Crystal record: K9Te3H2F (P-3m1)

This crystal was modelled from K3TeF (Pm-3m; itself a randomly generated crystal) by replacing 66.7% of the F by H in an ordered pattern.

GPAW relaxed the cell in PBEsol, with GPAW's PBE PAW data sets, plane waves to 600 eV, Gaussian smearing of 0.02 eV. That geometry also served for the hybrid PBE0 (VASP). A copy was also relaxed with the machine-learned potential PET-MAD-S 1.6.

Computing times, on virtual CPUs of a shared server
Method | k-points | One run
PBEsol (GPAW) | 4×4×3 | 5.6 min on 4 CPUs
PBE0 (VASP) | 2×2×2 | not given
PET-MAD-S 1.6 | n/a | under 1 s on 1 CPU
One run is the wall time to compute the 15-atom cell from scratch, at fixed geometry with those k-points, plus any analysis of its bands, orbitals and charges, which differs between methods.

Spin-orbit coupling is left out of the properties listed below, though the crystal holds Te.

The crystal is trigonal (P-3m1). Its primitive cell in POSCAR format:
K9Te3H2F
1.0
-5.2598 0 5.2598
0 -5.2598 5.2598
5.26 5.26 5.26
H F K Te
2 1 9 3
Direct
0 0 0.9981
0.3333 0.3333 0.3353
0.6667 0.6667 0.6667
0.3366 0.8317 0.8312
0.6667 0.1667 0.1667
0.9967 0.5016 0.5021
0.8317 0.3366 0.8312
0.1667 0.6667 0.1667
0.5016 0.9967 0.5021
0.1667 0.1667 0.1667
0.5016 0.5016 0.5021
0.8317 0.8317 0.8312
0.3333 0.3333 0.833
0.6667 0.6667 0.1667
0 0 0.5003

Property | Method and value
Band gap (eV) | PBEsol gives 2.96, PBE0 gives 4.60
Formation energy (eV/atom) | PBEsol gives −1.040, PET-MAD-S 1.6 gives −1.243
Volume per atom (Å³) | PBEsol gives 29.10, PET-MAD-S 1.6 gives 29.52
Bulk modulus (GPa) | PET-MAD-S 1.6 gives 19
Harmonic-mean electron mass (m_e) | PBEsol gives 0.462

In PBEsol the gap is direct in this ordered cell; the valence edge is mainly Te p; the conduction edge is mainly Te s and K s.

At 0 K, PET-MAD-S 1.6 finds no imaginary vibration in a supercell of 60 atoms.